Relaxed surfaces of Co2Zn3Ir3 (P-6m2)

Miller indices refer to the conventional cell with roughly a = 5.4 Å, c = 8.4 Å. A slab's termination, or an adsorbate's site, needn't be the most stable one. Unless it was free, the lattice is the bulk crystal's, which may come from another functional.

A (0001) slab (8 Co, 12 Ir and 12 Zn atoms, net moment 23.3 μB), relaxed in r2SCAN with the first 16 atoms held:
32
Lattice="5.4199 0 0 -2.7099 4.6938 0 0 0 28.9276" pbc="T T F"
Zn 0 3.129 5.707
Ir 1.357 0.784 6.01
Ir 4.063 0.784 6.01
Ir 2.71 3.127 6.01
Co 0 0 7.994
Co -1.29 2.384 7.958
Co 1.29 2.384 7.958
Co 0 4.619 7.958
Ir 1.355 0.783 9.995
Ir 4.064 0.783 9.995
Zn 0 3.129 10.05
Ir 2.71 3.129 9.995
Zn 0 0 12.159
Zn 2.71 0.034 12.159
Zn 1.385 2.33 12.159
Zn 4.035 2.33 12.159
Ir 1.353 0.781 14.324
Ir 4.067 0.781 14.324
Zn 0 3.129 14.275
Ir 2.71 3.131 14.324
Co -1.333 2.36 16.335
Co 1.333 2.36 16.335
Co 0 4.668 16.335
Co 0 0 16.354
Ir 1.358 0.784 18.367
Ir 4.062 0.784 18.367
Zn 0 3.129 18.374
Ir 2.71 3.125 18.367
Zn 0 0 20.513
Zn -1.352 2.348 20.566
Zn 1.352 2.348 20.566
Zn 0 4.691 20.566

A (0001) slab with N added as an adsorbate (24 Co, 36 Ir, 1 N and 36 Zn atoms, net moment 68.7 μB), relaxed in r2SCAN with the first 48 atoms held:
97
Lattice="0 9.3875 0 -8.1298 4.6938 0 0 0 28.9276" pbc="T T F"
Zn 0 0 5.921
Zn -4.065 2.347 5.864
Zn -1.355 2.347 5.864
Zn -5.42 4.694 5.864
Zn -2.71 4.694 5.921
Zn 0 4.694 5.864
Zn -6.775 7.041 5.864
Zn -4.065 7.041 5.864
Zn -1.355 7.041 5.864
Zn -5.42 9.388 5.921
Zn -2.71 9.387 5.864
Zn -6.775 11.734 5.864
Zn -5.42 3.129 8.04
Zn 0 3.129 8.04
Zn -2.71 7.823 8.04
Ir -1.358 0.784 8.067
Ir -2.71 3.126 8.067
Ir -6.772 5.478 8.067
Ir -4.068 5.478 8.067
Ir -1.352 5.478 8.067
Ir -5.42 7.82 8.067
Ir 0 7.82 8.067
Ir -6.778 10.171 8.067
Ir -4.062 10.171 8.067
Co 0 0 10.089
Co -4.103 2.369 10.089
Co -1.317 2.369 10.089
Co -5.42 4.65 10.089
Co 0 4.65 10.089
Co -2.71 4.694 10.089
Co -6.813 7.063 10.089
Co -4.027 7.063 10.089
Co -1.393 7.063 10.089
Co -2.71 9.344 10.089
Co -5.42 9.388 10.089
Co -6.737 11.756 10.089
Ir -1.355 0.783 12.105
Ir -2.71 3.129 12.105
Ir -6.774 5.476 12.105
Ir -4.065 5.476 12.105
Ir -1.354 5.476 12.105
Ir -5.42 7.822 12.105
Ir 0 7.822 12.105
Ir -6.775 10.17 12.105
Ir -4.064 10.17 12.105
Zn -5.42 3.129 12.159
Zn 0 3.129 12.159
Zn -2.71 7.823 12.159
Zn 0.001 0 14.271
Zn -4.041 2.333 14.267
Zn -1.385 2.328 14.27
Zn -5.421 4.729 14.27
Zn -2.709 4.693 14.272
Zn 0 4.722 14.266
Zn -6.745 7.022 14.269
Zn -4.09 7.027 14.266
Zn -1.324 7.024 14.269
Zn -5.418 9.387 14.272
Zn -2.708 9.423 14.27
Zn -6.806 11.718 14.27
Ir -1.353 0.781 16.437
Zn -5.432 3.136 16.389
Ir -2.712 3.122 16.425
Zn 0 3.118 16.387
Ir -6.775 5.477 16.436
Ir -4.069 5.482 16.422
Ir -1.347 5.478 16.424
Ir -5.418 7.815 16.424
Zn -2.701 7.829 16.387
Ir -0.001 7.823 16.436
Ir -6.782 10.17 16.422
Ir -4.06 10.176 16.425
Co -2.71 4.694 18.427
Co -5.42 9.387 18.427
Co -4.146 2.394 18.45
Co -1.326 2.392 18.467
Co -8.123 4.69 18.457
Co -5.389 4.654 18.467
Co -1.408 7.043 18.468
Co -6.803 7.085 18.468
Co -3.986 7.084 18.451
Co -8.128 9.297 18.451
Co -2.734 9.339 18.467
Co -6.725 11.727 18.467
Ir -2.702 3.136 20.409
Ir -4.061 5.464 20.415
Ir -1.367 5.48 20.411
Ir -5.429 7.831 20.411
Ir -6.763 10.173 20.415
Ir -4.067 10.159 20.409
Ir -1.424 0.822 20.508
Ir -6.705 5.516 20.509
Ir 0 7.742 20.509
Zn -5.369 3.1 20.672
Zn -0.001 3.189 20.675
Zn -2.762 7.793 20.675
N 0.001 0 21.503

A (0001) slab (24 Co, 36 Ir and 36 Zn atoms, net moment 70.9 μB), relaxed in r2SCAN with the first 48 atoms held:
96
Lattice="0 9.3875 0 -8.1298 4.6938 0 0 0 28.9276" pbc="T T F"
Zn 0 0 5.921
Zn -4.065 2.347 5.864
Zn -1.355 2.347 5.864
Zn -5.42 4.694 5.864
Zn -2.71 4.694 5.921
Zn 0 4.694 5.864
Zn -6.775 7.041 5.864
Zn -4.065 7.041 5.864
Zn -1.355 7.041 5.864
Zn -5.42 9.388 5.921
Zn -2.71 9.387 5.864
Zn -6.775 11.734 5.864
Zn -5.42 3.129 8.04
Zn 0 3.129 8.04
Zn -2.71 7.823 8.04
Ir -1.358 0.784 8.067
Ir -2.71 3.126 8.067
Ir -6.772 5.478 8.067
Ir -4.068 5.478 8.067
Ir -1.352 5.478 8.067
Ir -5.42 7.82 8.067
Ir 0 7.82 8.067
Ir -6.778 10.171 8.067
Ir -4.062 10.171 8.067
Co 0 0 10.089
Co -4.103 2.369 10.089
Co -1.317 2.369 10.089
Co -5.42 4.65 10.089
Co 0 4.65 10.089
Co -2.71 4.694 10.089
Co -6.813 7.063 10.089
Co -4.027 7.063 10.089
Co -1.393 7.063 10.089
Co -2.71 9.344 10.089
Co -5.42 9.388 10.089
Co -6.737 11.756 10.089
Ir -1.355 0.783 12.105
Ir -2.71 3.129 12.105
Ir -6.774 5.476 12.105
Ir -4.065 5.476 12.105
Ir -1.354 5.476 12.105
Ir -5.42 7.822 12.105
Ir 0 7.822 12.105
Ir -6.775 10.17 12.105
Ir -4.064 10.17 12.105
Zn -5.42 3.129 12.159
Zn 0 3.129 12.159
Zn -2.71 7.823 12.159
Zn 0 0 14.274
Zn -4.037 2.331 14.269
Zn -1.383 2.331 14.269
Zn -5.42 4.726 14.269
Zn -2.71 4.694 14.275
Zn 0 4.726 14.269
Zn -6.747 7.025 14.269
Zn -4.093 7.025 14.269
Zn -1.327 7.025 14.269
Zn -5.42 9.388 14.275
Zn -2.71 9.42 14.269
Zn -6.803 11.718 14.269
Ir -1.36 0.785 16.429
Zn -5.42 3.129 16.387
Ir -2.71 3.123 16.43
Zn 0 3.13 16.387
Ir -6.77 5.479 16.428
Ir -4.07 5.479 16.429
Ir -1.35 5.479 16.429
Ir -5.421 7.817 16.429
Zn -2.711 7.823 16.387
Ir 0 7.818 16.428
Ir -6.78 10.173 16.429
Ir -4.06 10.173 16.43
Co 0 0 18.429
Co -2.71 4.694 18.429
Co -5.421 9.388 18.429
Co -4.127 2.383 18.47
Co -1.294 2.38 18.471
Co -5.423 4.625 18.471
Co 0 4.624 18.47
Co -6.837 7.073 18.47
Co -4.005 7.076 18.47
Co -1.414 7.078 18.47
Co -2.708 9.318 18.471
Co -6.717 11.771 18.471
Ir -1.357 0.783 20.417
Ir -2.71 3.127 20.415
Ir -6.774 5.477 20.417
Ir -4.068 5.477 20.416
Ir -1.354 5.478 20.415
Ir -5.421 7.821 20.415
Ir -0.001 7.821 20.417
Ir -6.777 10.172 20.416
Ir -4.063 10.171 20.415
Zn -5.42 3.129 20.717
Zn -0.001 3.13 20.716
Zn -2.711 7.823 20.716

A (0001) slab with O added as an adsorbate (24 Co, 36 Ir, 1 O and 36 Zn atoms, net moment 70.4 μB), relaxed in r2SCAN with the first 48 atoms held:
97
Lattice="0 9.3875 0 -8.1298 4.6938 0 0 0 28.9276" pbc="T T F"
Zn -5.42 3.129 5.707
Zn 0 3.129 5.707
Zn -2.71 7.823 5.707
Ir -1.357 0.784 6.01
Ir -2.71 3.127 6.01
Ir -6.773 5.477 6.01
Ir -4.067 5.477 6.01
Ir -1.353 5.477 6.01
Ir -5.42 7.82 6.01
Ir 0 7.82 6.01
Ir -6.777 10.171 6.01
Ir -4.063 10.171 6.01
Co 0 0 7.994
Co -4.13 2.384 7.958
Co -1.29 2.384 7.958
Co -5.42 4.619 7.958
Co 0 4.619 7.958
Co -2.71 4.694 7.994
Co -6.84 7.078 7.958
Co -4 7.078 7.958
Co -1.42 7.078 7.958
Co -2.71 9.313 7.958
Co -5.42 9.388 7.994
Co -6.71 11.772 7.958
Ir -1.355 0.783 9.995
Zn -5.42 3.129 10.05
Ir -2.71 3.129 9.995
Zn 0 3.129 10.05
Ir -6.774 5.476 9.995
Ir -4.065 5.476 9.995
Ir -1.354 5.476 9.995
Ir -5.42 7.822 9.995
Zn -2.71 7.823 10.05
Ir 0 7.822 9.995
Ir -6.775 10.17 9.995
Ir -4.064 10.17 9.995
Zn 0 0 12.159
Zn -4.035 2.33 12.159
Zn -1.385 2.33 12.159
Zn -5.42 4.728 12.159
Zn -2.71 4.694 12.159
Zn 0 4.728 12.159
Zn -6.745 7.024 12.159
Zn -4.095 7.024 12.159
Zn -1.325 7.024 12.159
Zn -5.42 9.388 12.159
Zn -2.71 9.422 12.159
Zn -6.804 11.717 12.159
Ir -1.353 0.784 14.323
Zn -5.42 3.129 14.268
Ir -2.707 3.13 14.323
Zn 0 3.129 14.286
Ir -6.777 5.478 14.323
Ir -4.062 5.474 14.325
Ir -1.355 5.473 14.323
Ir -5.423 7.824 14.323
Zn -2.71 7.823 14.268
Ir 0 7.826 14.325
Ir -6.775 10.167 14.323
Ir -4.068 10.168 14.325
Co -4.094 2.374 16.33
Co -1.341 2.355 16.343
Co -5.43 4.655 16.33
Co 0 4.677 16.343
Co -6.789 7.049 16.343
Co -4.036 7.068 16.33
Co -1.393 7.052 16.33
Co -2.7 9.349 16.33
Co -6.737 11.745 16.33
Co 0 0.017 16.354
Co -2.696 4.686 16.353
Co -5.434 9.379 16.354
Ir -4.085 5.488 18.322
Ir 0 7.8 18.322
Ir -4.045 10.182 18.322
Ir -1.353 0.783 18.391
Zn -5.42 3.129 18.375
Ir -2.708 3.13 18.391
Zn 0 3.129 18.378
Ir -6.777 5.477 18.391
Ir -1.355 5.474 18.391
Ir -5.422 7.824 18.391
Zn -2.71 7.823 18.375
Ir -6.775 10.168 18.391
Zn -2.798 4.745 20.479
Zn 0 9.286 20.479
Zn -5.332 9.438 20.479
Zn -1.524 2.25 20.633
Zn -5.416 4.663 20.573
Zn -0.001 4.888 20.633
Zn -6.608 6.944 20.633
Zn -4.036 7.053 20.573
Zn -1.38 7.06 20.573
Zn -2.715 9.356 20.573
Zn -4.095 11.746 20.573
Zn -6.75 11.754 20.573
O -0.001 3.13 21.376

A (0001) slab (24 Co, 36 Ir and 36 Zn atoms, net moment 70.9 μB), relaxed in r2SCAN with the first 48 atoms held:
96
Lattice="0 9.3875 0 -8.1298 4.6938 0 0 0 28.9276" pbc="T T F"
Zn -5.42 3.129 5.707
Zn 0 3.129 5.707
Zn -2.71 7.823 5.707
Ir -1.357 0.784 6.01
Ir -2.71 3.127 6.01
Ir -6.773 5.477 6.01
Ir -4.067 5.477 6.01
Ir -1.353 5.477 6.01
Ir -5.42 7.82 6.01
Ir 0 7.82 6.01
Ir -6.777 10.171 6.01
Ir -4.063 10.171 6.01
Co 0 0 7.994
Co -4.13 2.384 7.958
Co -1.29 2.384 7.958
Co -5.42 4.619 7.958
Co 0 4.619 7.958
Co -2.71 4.694 7.994
Co -6.84 7.078 7.958
Co -4 7.078 7.958
Co -1.42 7.078 7.958
Co -2.71 9.313 7.958
Co -5.42 9.388 7.994
Co -6.71 11.772 7.958
Ir -1.355 0.783 9.995
Zn -5.42 3.129 10.05
Ir -2.71 3.129 9.995
Zn 0 3.129 10.05
Ir -6.774 5.476 9.995
Ir -4.065 5.476 9.995
Ir -1.354 5.476 9.995
Ir -5.42 7.822 9.995
Zn -2.71 7.823 10.05
Ir 0 7.822 9.995
Ir -6.775 10.17 9.995
Ir -4.064 10.17 9.995
Zn 0 0 12.159
Zn -4.035 2.33 12.159
Zn -1.385 2.33 12.159
Zn -5.42 4.728 12.159
Zn -2.71 4.694 12.159
Zn 0 4.728 12.159
Zn -6.745 7.024 12.159
Zn -4.095 7.024 12.159
Zn -1.325 7.024 12.159
Zn -5.42 9.388 12.159
Zn -2.71 9.422 12.159
Zn -6.804 11.717 12.159
Ir -1.353 0.781 14.324
Zn -5.42 3.129 14.275
Ir -2.71 3.132 14.324
Zn 0 3.129 14.275
Ir -6.777 5.475 14.324
Ir -4.063 5.475 14.324
Ir -1.357 5.475 14.324
Ir -5.42 7.825 14.324
Zn -2.71 7.823 14.275
Ir 0 7.825 14.324
Ir -6.773 10.169 14.324
Ir -4.067 10.169 14.324
Co -4.089 2.361 16.334
Co -1.332 2.36 16.335
Co -5.42 4.667 16.334
Co 0 4.668 16.335
Co -6.798 7.054 16.335
Co -4.042 7.054 16.334
Co -1.379 7.054 16.334
Co -2.71 9.36 16.334
Co -6.751 11.748 16.334
Co 0 0.001 16.355
Co -2.71 4.694 16.355
Co -5.42 9.387 16.355
Ir -1.358 0.784 18.369
Zn -5.42 3.129 18.374
Ir -2.71 3.125 18.369
Zn 0 3.129 18.375
Ir -6.772 5.478 18.369
Ir -4.068 5.478 18.368
Ir -1.352 5.478 18.369
Ir -5.42 7.819 18.369
Zn -2.71 7.823 18.374
Ir 0 7.819 18.368
Ir -6.778 10.172 18.369
Ir -4.062 10.172 18.368
Zn 0 0 20.514
Zn -2.711 4.694 20.514
Zn -5.42 9.388 20.514
Zn -4.068 2.348 20.567
Zn -1.353 2.349 20.568
Zn -5.42 4.691 20.567
Zn -0.001 4.691 20.568
Zn -6.779 7.043 20.568
Zn -4.063 7.042 20.567
Zn -1.358 7.042 20.567
Zn -2.71 9.385 20.567
Zn -6.773 11.736 20.567
